Relaxed surfaces of CeEuRu6B4 (Pmmm)

Miller indices refer to the conventional cell with roughly a = 3.0 Å, b = 5.6 Å, c = 9.6 Å. A slab's termination, or an adsorbate's site, needn't be the most stable one. Unless it was free, the lattice is the bulk crystal's, which may come from another functional.

A (001) slab (4 B, 1 Ce, 1 Eu and 6 Ru atoms, net moment 6.4 μB), relaxed in RPBE with the first 6 atoms held:
12
Lattice="3.0208 0 0 0 5.5904 0 0 0 23.6344" pbc="T T F"
Ru 1.51 0 6.572
Eu 0 2.795 6.722
B 0 0 8.071
Ru 1.51 1.389 8.984
Ru 1.51 4.202 8.984
B 0 2.795 9.764
Ce 0 0 11.318
Ru 1.51 2.795 11.38
B 0 2.795 12.989
Ru 1.51 1.405 13.776
Ru 1.51 4.185 13.776
B 0 0 14.095

A (001) slab (4 B, 1 Ce, 1 Eu and 6 Ru atoms, net moment 6.5 μB), relaxed in RPBE with the first 6 atoms held:
12
Lattice="3.0208 0 0 0 5.5904 0 0 0 23.6344" pbc="T T F"
B 0 0 7.005
Ru 1.51 1.404 7.351
Ru 1.51 4.186 7.351
B 0 2.795 8.145
Ce 0 0 9.759
Ru 1.51 2.795 9.759
B 0 2.795 11.365
Ru 1.51 1.371 12.134
Ru 1.51 4.22 12.134
B 0 0 13.074
Eu 0 2.795 14.389
Ru 1.51 0 14.566

A (001) slab with N added as an adsorbate (8 B, 2 Ce, 2 Eu, 1 N and 12 Ru atoms, net moment 13.1 μB), relaxed in RPBE with the first 12 atoms held:
25
Lattice="-6.0416 0 0 -3.0208 -5.5904 0 0 0 23.6344" pbc="T T F"
B -3.021 0 7.005
B 0 0 7.005
Ru -7.552 -4.186 7.351
Ru -4.531 -4.186 7.351
Ru -4.531 -1.404 7.351
Ru -1.51 -1.404 7.351
B -6.042 -2.795 8.145
B -3.021 -2.795 8.145
Ru -4.531 -2.795 9.759
Ru -1.51 -2.795 9.759
Ce -3.021 0 9.759
Ce 0 0 9.759
B -6.042 -2.811 11.352
B -3.021 -2.795 11.359
Ru -4.537 -1.395 12.15
Ru -1.505 -1.395 12.15
Ru -7.547 -4.209 12.166
Ru -4.536 -4.209 12.166
B -3.021 -5.574 12.928
B -3.021 -0.025 12.996
Eu -3.021 -2.629 14.386
Eu -6.042 -3.028 14.55
Ru -4.661 -0.059 14.591
Ru -1.381 -0.059 14.591
N -6.042 -0.59 15.723

A (001) slab with O added as an adsorbate (8 B, 2 Ce, 2 Eu, 1 O and 12 Ru atoms, net moment 13 μB), relaxed in RPBE with the first 12 atoms held:
25
Lattice="-6.0416 0 0 -3.0208 -5.5904 0 0 0 23.6344" pbc="T T F"
B -3.021 0 7.005
B 0 0 7.005
Ru -7.552 -4.186 7.351
Ru -4.531 -4.186 7.351
Ru -4.531 -1.404 7.351
Ru -1.51 -1.404 7.351
B -6.042 -2.795 8.145
B -3.021 -2.795 8.145
Ru -4.531 -2.795 9.759
Ru -1.51 -2.795 9.759
Ce -3.021 0 9.759
Ce 0 0 9.759
B -6.042 -2.812 11.358
B -3.021 -2.813 11.353
Ru -4.521 -1.402 12.145
Ru -1.52 -1.402 12.145
Ru -7.574 -4.227 12.158
Ru -4.51 -4.227 12.158
B -6.042 -5.574 12.94
B -6.042 -0.039 13.058
Eu -6.042 -2.706 14.302
Eu -3.021 -3.098 14.613
Ru -4.384 -0.143 14.582
Ru -1.658 -0.143 14.582
O -3.021 -0.798 15.846

A (001) slab with O added as an adsorbate (8 B, 2 Ce, 2 Eu, 1 O and 12 Ru atoms, net moment 13.1 μB), relaxed in RPBE with the first 12 atoms held:
25
Lattice="-6.0416 0 0 -3.0208 -5.5904 0 0 0 23.6344" pbc="T T F"
B -3.021 0 7.005
B 0 0 7.005
Ru -7.552 -4.186 7.351
Ru -4.531 -4.186 7.351
Ru -4.531 -1.404 7.351
Ru -1.51 -1.404 7.351
B -6.042 -2.795 8.145
B -3.021 -2.795 8.145
Ru -4.531 -2.795 9.759
Ru -1.51 -2.795 9.759
Ce -3.021 0 9.759
Ce 0 0 9.759
B -6.042 -2.79 11.355
B -3.021 -2.8 11.355
Ru -7.552 -4.195 12.163
Ru -4.531 -4.195 12.163
Ru -4.532 -1.396 12.163
Ru -1.51 -1.396 12.163
B -3.021 0 12.914
B 0 0 13.026
Eu -3.021 -3.081 14.468
Eu -6.042 -2.509 14.468
Ru -4.35 0 14.571
Ru -1.692 0 14.571
O -3.021 0 15.989

A (001) slab (8 B, 2 Ce, 2 Eu and 12 Ru atoms, net moment 12.8 μB), relaxed in RPBE with the first 12 atoms held:
24
Lattice="-6.0416 0 0 -3.0208 -5.5904 0 0 0 23.6344" pbc="T T F"
B -3.021 0 7.005
B 0 0 7.005
Ru -7.552 -4.186 7.351
Ru -4.531 -4.186 7.351
Ru -4.531 -1.404 7.351
Ru -1.51 -1.404 7.351
B -6.042 -2.795 8.145
B -3.021 -2.795 8.145
Ru -4.531 -2.795 9.759
Ru -1.51 -2.795 9.759
Ce -3.021 0 9.759
Ce 0 0 9.759
B -6.042 -2.797 11.367
B -3.021 -2.791 11.367
Ru -7.552 -4.22 12.131
Ru -4.532 -4.22 12.131
Ru -4.532 -1.368 12.131
Ru -1.51 -1.368 12.131
B -6.042 -5.59 13.05
B -3.021 -5.589 13.115
Eu -3.021 -2.885 14.389
Eu -6.042 -2.702 14.392
Ru -7.504 -5.589 14.565
Ru -4.579 -5.589 14.565
